Relaxed structures from a DFT study of a proton bound to O at the head-to-tail 90° domain wall on (101) in tetragonal PbTiO3

They can include metastable forms and reference structures, such as a clean host or a free molecule. Learned potentials proposed many of the starting structures, and made any amorphous part.

The defect with the wall at one place (HO156Pb52Ti52, charge +1), relaxed in r2SCAN+rVV10:
261
Lattice="5.7218 7.7498 0 -5.7218 7.7498 0 2.6089 -0.0001 37.0891" pbc="T T T"
O 1.312 1.94 0.409
O 1.312 5.815 0.408
O 1.312 9.689 0.409
O 1.312 13.564 0.408
O -1.539 5.815 0.466
O 4.182 5.815 0.467
O -1.539 9.69 0.466
O 4.182 9.69 0.466
O -0.087 3.877 1.832
O -0.087 7.752 1.832
O 5.635 7.752 1.832
O -0.087 11.627 1.832
Ti -0.276 1.94 2.083
Ti -0.276 5.815 2.083
Ti -0.276 9.69 2.083
Ti -0.276 13.565 2.083
Pb 2.488 3.878 2.207
Pb -3.233 7.752 2.206
Pb 2.488 7.753 2.207
Pb 2.488 11.627 2.207
O 1.265 1.94 3.264
O -1.596 5.815 3.279
O 1.264 5.815 3.264
O 4.126 5.815 3.28
O -1.596 9.69 3.28
O 1.264 9.69 3.265
O 4.126 9.689 3.28
O 1.265 13.565 3.264
O 2.586 3.878 4.681
O -3.135 7.752 4.681
O 2.586 7.752 4.681
O 2.586 11.627 4.681
Ti -3.389 5.815 4.937
Ti 2.332 5.815 4.938
Ti -3.389 9.69 4.938
Ti 2.333 9.69 4.938
Pb -0.645 3.876 5.04
Pb -0.645 7.753 5.04
Pb 5.076 7.752 5.04
Pb -0.646 11.627 5.04
O 1.029 1.939 6.125
O -1.824 5.814 6.115
O 1.027 5.815 6.125
O 3.895 5.814 6.119
O -1.825 9.691 6.117
O 1.029 9.69 6.126
O 3.896 9.69 6.118
O 1.029 13.565 6.125
O -0.513 3.876 7.542
O -0.514 7.753 7.541
O 5.208 7.752 7.542
O -0.512 11.628 7.543
Ti -0.779 1.939 7.787
Ti -0.777 5.814 7.783
Ti -0.778 9.691 7.786
Ti -0.781 13.565 7.786
Pb 1.964 3.877 7.897
Pb -3.759 7.754 7.892
Pb 1.964 7.753 7.898
Pb 1.964 11.626 7.893
O 0.796 1.94 8.968
O -2.075 5.815 8.977
O 0.798 5.817 8.964
O 3.647 5.814 8.985
O -2.076 9.69 8.981
O 0.796 9.687 8.97
O 3.646 9.691 8.984
O 0.796 13.565 8.965
O 2.102 3.877 10.394
O -3.618 7.754 10.394
O 2.105 7.753 10.401
O 2.101 11.626 10.393
Ti 1.836 1.938 10.635
Ti 1.836 5.814 10.636
Ti 1.838 9.694 10.637
Ti 1.828 13.566 10.629
Pb -1.142 3.869 10.733
Pb -1.145 7.756 10.723
Pb 4.578 7.749 10.755
Pb -1.145 11.639 10.75
O 0.538 1.945 11.832
O -2.314 5.812 11.806
O 0.532 5.818 11.821
O 3.408 5.81 11.831
O -2.311 9.699 11.821
O 0.54 9.682 11.838
O 3.41 9.689 11.827
O 0.539 13.563 11.831
O -1.001 3.88 13.244
O -1.004 7.753 13.228
O 4.716 7.754 13.256
O -0.993 11.625 13.265
Ti -1.294 5.817 13.453
Ti 4.443 5.819 13.508
Ti -1.258 9.681 13.472
Ti 4.462 9.698 13.491
Pb 1.485 3.851 13.575
Pb -4.253 7.746 13.616
Pb 1.483 7.786 13.55
Pb 1.475 11.65 13.605
O 0.297 5.833 14.632
O 0.316 1.94 14.669
O -2.572 5.815 14.667
O 3.153 5.811 14.705
O -2.55 9.71 14.686
O 0.318 9.669 14.675
O 3.167 9.675 14.699
O 0.303 13.567 14.681
O 1.614 3.898 16.092
O 1.662 7.731 16.123
O -4.118 7.758 16.104
O 1.589 11.625 16.097
Ti 1.279 5.841 16.232
Ti 1.392 9.681 16.34
Ti 1.387 1.977 16.354
Pb 4.183 7.846 16.423
Pb -1.469 11.517 16.359
Ti 1.348 13.577 16.374
Pb -1.621 3.909 16.468
Pb -1.637 7.746 16.468
O 0.048 1.931 17.519
O -2.811 5.807 17.533
O 0.009 5.829 17.466
O -2.777 9.712 17.514
O 0.057 9.7 17.512
O 2.945 9.696 17.519
O 0.026 13.57 17.549
O 2.852 5.725 17.606
H 2.584 4.842 17.905
O -1.477 3.87 18.944
O 4.229 7.734 18.906
O -1.492 7.759 18.931
O -1.459 11.649 18.931
Ti -1.659 5.831 19.216
Ti -1.644 9.721 19.22
Ti 4.048 9.672 19.206
Ti 4.176 5.84 19.303
Pb 1.1 7.717 19.307
Pb 6.896 7.793 19.328
Pb 1.137 11.591 19.316
Pb 0.986 3.81 19.397
O -0.131 5.816 20.331
O -0.133 9.691 20.339
O 5.581 9.676 20.338
O 2.708 1.944 20.406
O 5.636 5.832 20.401
O 2.7 9.676 20.395
O 2.72 13.575 20.416
O 2.77 5.828 20.453
O 1.259 3.874 21.779
O 1.261 7.747 21.776
O 7.008 7.76 21.79
O 1.277 11.623 21.775
Ti 1.457 1.932 22.08
Ti 1.47 5.816 22.052
Ti 1.441 9.683 22.055
Ti 1.447 13.562 22.062
Pb 4.403 3.866 22.207
Pb -1.309 7.736 22.189
Pb 4.402 7.769 22.216
Pb 4.382 11.638 22.219
O 2.789 1.953 23.246
O -0.086 5.813 23.218
O 5.645 5.816 23.232
O -0.082 9.689 23.223
O 2.78 9.682 23.224
O 5.645 9.687 23.234
O 2.786 13.555 23.237
O 2.774 5.813 23.253
O 4.327 3.877 24.646
O -1.399 7.751 24.641
O 4.323 7.752 24.647
O 4.322 11.624 24.643
Ti -1.157 5.817 24.922
Ti 4.563 5.813 24.931
Ti -1.163 9.687 24.929
Ti 4.564 9.689 24.937
Pb 1.812 3.882 25.053
Pb -3.906 7.745 25.054
Pb 1.811 7.751 25.051
Pb 1.81 11.627 25.052
O 3.011 1.939 26.094
O 0.158 5.815 26.09
O 3.012 5.814 26.097
O 5.88 5.814 26.098
O 0.156 9.687 26.094
O 3.009 9.689 26.092
O 5.879 9.69 26.103
O 3.01 13.563 26.09
O 1.702 3.877 27.517
O 1.702 7.752 27.515
O 7.424 7.751 27.515
O 1.701 11.626 27.514
Ti 1.95 1.94 27.79
Ti 1.951 5.815 27.792
Ti 1.949 9.688 27.79
Ti 1.95 13.563 27.79
Pb -0.797 3.878 27.917
Pb -0.797 7.752 27.915
Pb 4.926 7.751 27.918
Pb -0.797 11.626 27.916
O 3.261 1.939 28.964
O 0.387 5.815 28.954
O 3.261 5.815 28.967
O 6.11 5.814 28.955
O 0.387 9.689 28.954
O 3.261 9.689 28.964
O 6.11 9.689 28.956
O 3.261 13.563 28.963
O 4.805 3.877 30.38
O -0.917 7.752 30.379
O 4.805 7.752 30.381
O 4.805 11.627 30.38
Ti -0.669 5.815 30.651
Ti 5.053 5.814 30.651
Ti -0.669 9.689 30.651
Ti 5.054 9.689 30.651
Pb 2.31 3.877 30.77
Pb -3.412 7.752 30.77
Pb 2.31 7.752 30.77
Pb 2.309 11.627 30.77
O 3.489 1.939 31.818
O 0.644 5.815 31.825
O 3.489 5.814 31.819
O 6.366 5.814 31.825
O 0.644 9.689 31.825
O 3.489 9.689 31.818
O 6.366 9.69 31.826
O 3.489 13.564 31.818
O 2.18 3.877 33.242
O 2.18 7.752 33.242
O 7.902 7.752 33.241
O 2.18 11.627 33.241
Ti 2.419 1.939 33.508
Ti 2.42 5.814 33.508
Ti 2.419 9.69 33.508
Ti 2.419 13.564 33.508
Pb -0.316 3.877 33.618
Pb -0.316 7.752 33.618
Pb 5.405 7.752 33.618
Pb -0.317 11.627 33.618
O 3.735 1.939 34.691
O 0.858 5.815 34.673
O 3.735 5.814 34.691
O 6.58 5.814 34.673
O 0.858 9.689 34.673
O 3.735 9.69 34.691
O 6.58 9.689 34.673
O 3.735 13.564 34.69
O 5.254 3.877 36.083
O -0.468 7.752 36.083
O 5.254 7.752 36.083
O 5.254 11.627 36.083
Pb 2.691 3.877 36.441
Ti -0.289 5.815 36.359
Ti 5.432 5.815 36.359
Pb -3.031 7.752 36.441
Pb 2.69 7.752 36.441
Ti -0.289 9.69 36.359
Ti 5.433 9.689 36.359
Pb 2.691 11.627 36.441

The defect with the wall at one place (HO156Pb52Ti52, charge +1), relaxed in r2SCAN+rVV10:
261
Lattice="5.7218 7.7498 0 -5.7218 7.7498 0 2.3966 -0.0001 37.0891" pbc="T T T"
O 1.107 1.94 0.405
O 1.107 5.815 0.405
O 1.107 9.69 0.405
O 1.107 13.564 0.405
O -1.745 5.815 0.463
O 3.977 5.814 0.463
O -1.745 9.69 0.463
O 3.977 9.69 0.463
O -0.292 3.877 1.829
O -0.293 7.752 1.829
O 5.43 7.752 1.829
O -0.292 11.627 1.829
Ti -0.479 1.94 2.082
Ti -0.48 5.815 2.081
Ti -0.479 9.69 2.082
Ti -0.479 13.565 2.082
Pb 2.285 3.877 2.206
Pb -3.436 7.752 2.206
Pb 2.285 7.752 2.207
Pb 2.285 11.627 2.207
O 1.06 1.94 3.262
O -1.801 5.815 3.277
O 1.06 5.815 3.262
O 3.922 5.815 3.278
O -1.801 9.69 3.277
O 1.06 9.689 3.262
O 3.921 9.689 3.277
O 1.06 13.565 3.261
O 2.381 3.878 4.678
O -3.34 7.752 4.678
O 2.381 7.752 4.678
O 2.381 11.627 4.678
Ti -3.592 5.815 4.936
Ti 2.128 5.815 4.937
Ti -3.592 9.69 4.937
Ti 2.129 9.69 4.937
Pb -0.848 3.876 5.041
Pb -0.847 7.753 5.042
Pb 4.874 7.752 5.041
Pb -0.848 11.627 5.041
O 0.824 1.939 6.123
O -2.029 5.814 6.114
O 0.823 5.815 6.122
O 3.691 5.814 6.117
O -2.03 9.691 6.116
O 0.824 9.69 6.124
O 3.692 9.69 6.117
O 0.825 13.565 6.122
O -0.717 3.876 7.54
O -0.718 7.753 7.538
O 5.003 7.752 7.539
O -0.717 11.628 7.54
Ti -0.98 5.815 7.784
Ti 4.738 5.815 7.786
Ti -0.981 9.691 7.787
Ti 4.74 9.689 7.788
Pb 1.762 3.877 7.899
Pb -3.961 7.754 7.894
Pb 1.761 7.752 7.9
Pb 1.761 11.627 7.895
O 0.592 1.94 8.967
O -2.279 5.815 8.977
O 0.595 5.817 8.963
O 3.443 5.814 8.985
O -2.28 9.69 8.98
O 0.592 9.687 8.968
O 3.442 9.691 8.984
O 0.592 13.566 8.964
O 1.897 3.877 10.392
O -3.822 7.754 10.393
O 1.901 7.753 10.399
O 1.897 11.626 10.391
Ti 1.633 1.939 10.637
Ti 1.633 5.814 10.637
Ti 1.635 9.694 10.637
Ti 1.625 13.566 10.63
Pb -1.345 3.871 10.736
Pb -1.347 7.757 10.727
Pb 4.376 7.749 10.758
Pb -1.348 11.638 10.755
O 0.333 1.945 11.832
O -2.519 5.812 11.808
O 0.327 5.818 11.819
O 3.203 5.809 11.833
O -2.516 9.699 11.823
O 0.336 9.682 11.836
O 3.205 9.689 11.828
O 0.334 13.563 11.829
O -1.202 3.88 13.244
O -1.207 7.754 13.227
O 4.512 7.753 13.255
O -1.196 11.625 13.265
Ti -1.495 5.818 13.455
Ti 4.242 5.82 13.51
Ti -1.461 9.682 13.477
Ti 4.261 9.699 13.492
Pb 1.284 3.851 13.578
Pb -4.452 7.747 13.619
Pb 1.282 7.789 13.552
Pb 1.274 11.65 13.609
O 0.097 5.834 14.629
O 0.115 1.938 14.669
O -2.771 5.816 14.671
O 2.954 5.811 14.71
O -2.751 9.708 14.689
O 0.118 9.668 14.673
O 2.969 9.676 14.702
O 0.104 13.568 14.679
O 1.411 3.895 16.088
O 1.462 7.733 16.123
O -4.317 7.758 16.106
O 1.39 11.626 16.097
Ti 1.077 5.845 16.23
Ti 1.185 9.684 16.342
Ti 1.182 1.977 16.355
Pb 3.98 7.854 16.431
Pb -1.683 11.531 16.377
Ti 1.143 13.578 16.373
Pb -1.823 3.912 16.479
Pb -1.841 7.747 16.479
O -0.156 1.931 17.517
O -3.015 5.808 17.544
O -0.19 5.828 17.462
O -2.982 9.714 17.525
O -0.145 9.7 17.511
O 2.741 9.698 17.526
O -0.18 13.569 17.54
O 2.648 5.708 17.611
H 2.332 4.845 17.923
O 4.016 7.734 18.915
O -1.698 7.758 18.946
O 4.056 3.896 18.95
O 4.032 11.62 18.962
Ti -1.907 5.83 19.231
Ti -1.893 9.718 19.23
Ti 3.801 9.673 19.217
Ti 3.924 5.84 19.318
Pb 0.84 7.724 19.319
Pb 6.629 7.788 19.34
Pb 0.874 11.595 19.328
Pb 0.74 3.813 19.412
O 2.488 1.944 20.413
O -0.346 5.815 20.355
O 5.414 5.835 20.41
O -0.346 9.689 20.36
O 2.478 9.676 20.403
O 5.364 9.672 20.362
O 2.5 13.576 20.428
O 2.549 5.824 20.459
O 0.992 3.871 21.782
O 1 7.747 21.78
O 6.752 7.757 21.794
O 1.016 11.627 21.779
Ti 1.025 1.925 22.091
Ti 1.027 5.818 22.067
Ti 1.008 9.686 22.06
Ti 1.027 13.561 22.082
Pb 3.864 3.873 22.205
Pb -1.833 7.741 22.192
Pb 3.861 7.766 22.215
Pb 3.858 11.627 22.209
O 2.44 1.954 23.231
O -0.436 5.816 23.233
O 2.427 5.809 23.234
O 5.295 5.816 23.248
O -0.436 9.689 23.236
O 2.434 9.683 23.207
O 2.449 13.556 23.229
O 5.291 9.68 23.25
O 3.919 3.878 24.637
O -1.807 7.752 24.631
O 3.912 7.751 24.639
O 3.918 11.622 24.633
Ti -1.59 5.815 24.915
Ti 4.135 5.813 24.924
Ti -1.592 9.688 24.921
Ti 4.135 9.688 24.928
Pb 1.375 3.883 25.05
Pb 1.373 7.75 25.049
Pb 7.1 7.747 25.054
Pb 1.373 11.622 25.05
O 2.591 1.939 26.087
O -0.267 5.814 26.085
O 2.591 5.813 26.089
O 5.455 5.815 26.095
O -0.268 9.688 26.089
O 2.588 9.69 26.085
O 5.454 9.687 26.099
O 2.591 13.563 26.085
O 1.28 3.877 27.508
O 1.28 7.751 27.506
O 7.004 7.751 27.507
O 1.28 11.626 27.505
Ti 1.526 1.94 27.787
Ti 1.528 5.814 27.787
Ti 1.526 9.688 27.786
Ti 1.526 13.563 27.786
Pb 4.501 3.876 27.911
Pb -1.221 7.751 27.909
Pb 4.501 7.751 27.912
Pb 4.501 11.628 27.911
O -0.033 5.815 28.949
O -0.033 9.689 28.949
O 2.84 1.94 28.957
O 2.84 5.814 28.959
O 5.69 5.814 28.951
O 2.84 9.689 28.956
O 5.69 9.688 28.951
O 2.84 13.563 28.956
O 4.385 3.877 30.375
O -1.337 7.752 30.373
O 4.386 7.752 30.375
O 4.386 11.627 30.374
Ti -1.089 5.814 30.647
Ti 4.634 5.814 30.648
Ti -1.089 9.689 30.647
Ti 4.634 9.689 30.648
Pb 1.89 3.877 30.768
Pb 1.89 7.752 30.768
Pb 7.611 7.752 30.767
Pb 1.89 11.627 30.768
O 3.07 1.939 31.813
O 0.225 5.815 31.82
O 3.07 5.814 31.813
O 5.947 5.814 31.821
O 0.225 9.689 31.82
O 3.07 9.69 31.813
O 5.947 9.69 31.821
O 3.07 13.564 31.813
O 1.762 3.877 33.237
O 1.762 7.752 33.237
O 7.484 7.752 33.236
O 1.762 11.627 33.236
Ti 2 1.939 33.505
Ti 2.001 5.814 33.505
Ti 2 9.689 33.505
Ti 2 13.564 33.505
Pb 4.986 3.877 33.617
Pb -0.736 7.752 33.617
Pb 4.986 7.752 33.617
Pb 4.986 11.627 33.617
O 3.317 1.939 34.686
O 0.44 5.814 34.669
O 3.317 5.815 34.686
O 6.162 5.814 34.669
O 0.44 9.689 34.669
O 3.317 9.69 34.686
O 6.162 9.689 34.669
O 3.317 13.564 34.686
O 4.837 3.877 36.079
O -0.885 7.752 36.079
O 4.837 7.752 36.079
O 4.837 11.627 36.079
Pb 2.271 3.877 36.441
Ti -0.707 5.814 36.357
Ti 5.014 5.814 36.358
Pb 2.271 7.752 36.441
Pb 7.993 7.752 36.44
Ti -0.707 9.69 36.358
Ti 5.014 9.69 36.358
Pb 2.271 11.627 36.441

The defect with the wall at one place (HO156Pb52Ti52, charge +1), relaxed in r2SCAN+rVV10:
261
Lattice="5.7218 7.7498 0 -5.7218 7.7498 0 2.1353 -0.0001 37.0891" pbc="T T T"
O 1.106 1.94 0.404
O 1.106 5.815 0.404
O 1.106 9.69 0.404
O 1.106 13.565 0.404
O -1.745 5.815 0.461
O 3.977 5.815 0.462
O -1.745 9.69 0.462
O 3.977 9.69 0.462
O -0.291 3.877 1.828
O -0.292 7.752 1.827
O 5.43 7.752 1.827
O -0.291 11.627 1.828
Ti -0.481 1.94 2.079
Ti -0.481 5.815 2.078
Ti -0.481 9.69 2.079
Ti -0.481 13.565 2.079
Pb 2.282 3.877 2.203
Pb -3.44 7.752 2.203
Pb 2.282 7.752 2.203
Pb 2.282 11.627 2.203
O 1.06 1.94 3.259
O -1.801 5.814 3.275
O 1.06 5.815 3.259
O 3.922 5.815 3.276
O -1.8 9.69 3.276
O 1.06 9.689 3.26
O 3.922 9.689 3.276
O 1.06 13.565 3.259
O 2.381 3.878 4.676
O -3.339 7.753 4.676
O 2.382 7.752 4.677
O 2.382 11.627 4.676
Ti -3.593 5.815 4.933
Ti 2.127 5.815 4.934
Ti -3.593 9.69 4.934
Ti 2.128 9.69 4.934
Pb -0.85 3.876 5.036
Pb -0.849 7.753 5.036
Pb 4.872 7.753 5.036
Pb -0.85 11.628 5.036
O 0.825 1.939 6.121
O -2.029 5.814 6.111
O 0.823 5.815 6.12
O 3.691 5.814 6.114
O -2.03 9.691 6.113
O 0.824 9.69 6.122
O 3.691 9.69 6.114
O 0.825 13.565 6.12
O -0.717 3.876 7.538
O -0.718 7.753 7.536
O 5.004 7.752 7.537
O -0.716 11.628 7.538
Ti -0.983 1.939 7.784
Ti -0.981 5.814 7.78
Ti 4.737 5.815 7.783
Ti -0.982 9.691 7.782
Pb 1.76 3.877 7.893
Pb -3.963 7.754 7.888
Pb 1.76 7.752 7.894
Pb 1.76 11.627 7.889
O 0.592 1.94 8.964
O -2.279 5.815 8.973
O 0.595 5.817 8.96
O 3.444 5.814 8.982
O -2.28 9.69 8.977
O 0.592 9.686 8.965
O 3.442 9.691 8.98
O 0.592 13.566 8.96
O 1.898 3.877 10.389
O -3.821 7.754 10.39
O 1.902 7.753 10.397
O 1.897 11.626 10.388
Ti 1.633 1.939 10.632
Ti 1.633 5.814 10.632
Ti 1.635 9.694 10.632
Ti 1.625 13.566 10.626
Pb -1.345 3.87 10.73
Pb -1.347 7.756 10.72
Pb -1.348 11.638 10.747
Pb 4.375 7.749 10.752
O 0.335 1.945 11.829
O -2.518 5.811 11.804
O 0.328 5.818 11.816
O 3.204 5.809 11.829
O -2.514 9.699 11.818
O 0.337 9.682 11.833
O 3.206 9.69 11.824
O 0.335 13.563 11.825
O -1.201 3.88 13.241
O -1.205 7.753 13.222
O 4.513 7.753 13.251
O -1.194 11.625 13.262
Ti -1.495 5.817 13.449
Ti 4.242 5.819 13.504
Pb 1.282 7.788 13.545
Ti -1.461 9.681 13.47
Ti 4.26 9.699 13.486
Pb 1.284 3.851 13.573
Pb -4.452 7.747 13.613
Pb 1.275 11.65 13.603
O 0.097 5.835 14.623
O 0.113 1.936 14.666
O -2.769 5.816 14.667
O 2.955 5.81 14.705
O -2.75 9.707 14.683
O 0.118 9.667 14.67
O 2.969 9.676 14.697
O 0.104 13.569 14.674
O 1.41 3.894 16.081
O 1.464 7.733 16.12
O -4.319 7.758 16.103
O 1.388 11.626 16.092
Ti 1.074 5.846 16.225
Ti 1.178 9.684 16.337
Ti 1.174 1.977 16.35
Pb 3.973 7.856 16.422
Pb -1.687 11.531 16.365
Ti 1.136 13.578 16.367
Pb -1.827 3.913 16.474
Pb -1.844 7.745 16.471
O -0.157 1.933 17.517
O -3.019 5.807 17.538
O -0.19 5.827 17.458
O -2.983 9.713 17.515
O -0.146 9.699 17.509
O 2.738 9.7 17.518
O -0.185 13.568 17.533
O 2.643 5.696 17.602
H 2.317 4.834 17.909
O 4.003 7.735 18.911
O -1.705 7.757 18.944
O -1.676 11.642 18.95
O -1.701 3.872 18.965
Ti -1.943 5.83 19.224
Ti -1.927 9.717 19.216
Ti 3.769 9.675 19.209
Ti 3.891 5.84 19.307
Pb 0.803 7.727 19.33
Pb 6.586 7.786 19.348
Pb 0.834 11.598 19.338
Pb 0.71 3.821 19.422
O 2.467 1.941 20.389
O -0.369 5.816 20.374
O 2.527 5.822 20.435
O 5.386 5.835 20.414
O -0.369 9.687 20.373
O 2.456 9.678 20.386
O 5.34 9.672 20.379
O 2.475 13.579 20.412
O 0.922 3.87 21.797
O 0.936 7.748 21.796
O 6.678 7.755 21.807
O 0.945 11.629 21.795
Ti 0.78 1.923 22.116
Ti 0.776 5.822 22.095
Ti 0.768 9.688 22.085
Ti 0.797 13.561 22.117
Pb 3.523 3.883 22.19
Pb -2.172 7.755 22.189
Pb 3.521 7.756 22.203
Pb 3.53 11.617 22.198
O 2.279 1.949 23.228
O 2.272 5.807 23.229
O 2.276 9.689 23.212
O 2.294 13.56 23.234
O -0.595 5.819 23.271
O 5.137 5.815 23.282
O -0.596 9.688 23.269
O 5.128 9.68 23.285
O 3.687 3.878 24.648
O 3.678 7.75 24.649
O -2.039 7.753 24.643
O 3.688 11.623 24.644
Ti -1.863 5.814 24.92
Ti 3.865 5.813 24.925
Ti -1.862 9.691 24.922
Ti 3.862 9.688 24.928
Pb 1.093 3.885 25.061
Pb 1.09 7.75 25.061
Pb 6.817 7.751 25.068
Pb 1.09 11.619 25.063
O 2.332 1.94 26.092
O -0.527 5.815 26.095
O 2.332 5.812 26.093
O 5.195 5.816 26.104
O -0.527 9.69 26.097
O 2.329 9.691 26.09
O 5.192 9.686 26.105
O 2.333 13.563 26.092
O 1.011 3.877 27.507
O 1.012 7.752 27.505
O 6.736 7.751 27.508
O 1.011 11.626 27.506
Ti 1.252 1.941 27.788
Ti 1.253 5.815 27.788
Ti 1.251 9.688 27.788
Ti 1.252 13.563 27.788
Pb 4.225 3.877 27.907
Pb -1.496 7.751 27.905
Pb 4.226 7.752 27.907
Pb 4.226 11.628 27.906
O 2.567 1.941 28.959
O -0.303 5.815 28.95
O 2.567 5.814 28.959
O 5.42 5.814 28.953
O -0.303 9.689 28.951
O 2.567 9.689 28.958
O 5.42 9.689 28.953
O 2.567 13.563 28.959
O 4.114 3.877 30.375
O -1.609 7.752 30.374
O 4.114 7.752 30.376
O 4.114 11.627 30.374
Ti -1.359 5.814 30.646
Ti 4.363 5.814 30.647
Ti -1.36 9.689 30.646
Ti 4.363 9.689 30.647
Pb 1.619 3.877 30.767
Pb 1.62 7.752 30.767
Pb 7.341 7.752 30.767
Pb 1.619 11.627 30.767
O 2.799 1.939 31.813
O -0.046 5.815 31.82
O 2.799 5.814 31.813
O 5.676 5.814 31.821
O -0.046 9.689 31.82
O 2.799 9.69 31.813
O 5.676 9.69 31.822
O 2.799 13.564 31.813
O 1.495 3.877 33.237
O 1.495 7.752 33.237
O 7.217 7.752 33.237
O 1.495 11.627 33.237
Ti 1.735 1.94 33.505
Ti 1.735 5.814 33.505
Ti 1.735 9.689 33.504
Ti 1.734 13.564 33.504
Pb 4.72 3.877 33.614
Pb -1.002 7.752 33.614
Pb 4.72 7.752 33.614
Pb 4.72 11.627 33.614
O 3.052 1.939 34.686
O 0.174 5.815 34.668
O 3.052 5.815 34.686
O 5.896 5.814 34.669
O 0.174 9.689 34.668
O 3.052 9.69 34.685
O 5.896 9.689 34.669
O 3.052 13.564 34.685
O 4.574 3.877 36.079
O -1.148 7.752 36.079
O 4.574 7.752 36.079
O 4.574 11.627 36.079
Pb 2.009 3.877 36.438
Ti -0.97 5.815 36.356
Ti 4.752 5.815 36.356
Pb 2.009 7.752 36.438
Pb 7.731 7.752 36.437
Ti -0.97 9.69 36.356
Ti 4.752 9.689 36.356
Pb 2.009 11.627 36.438
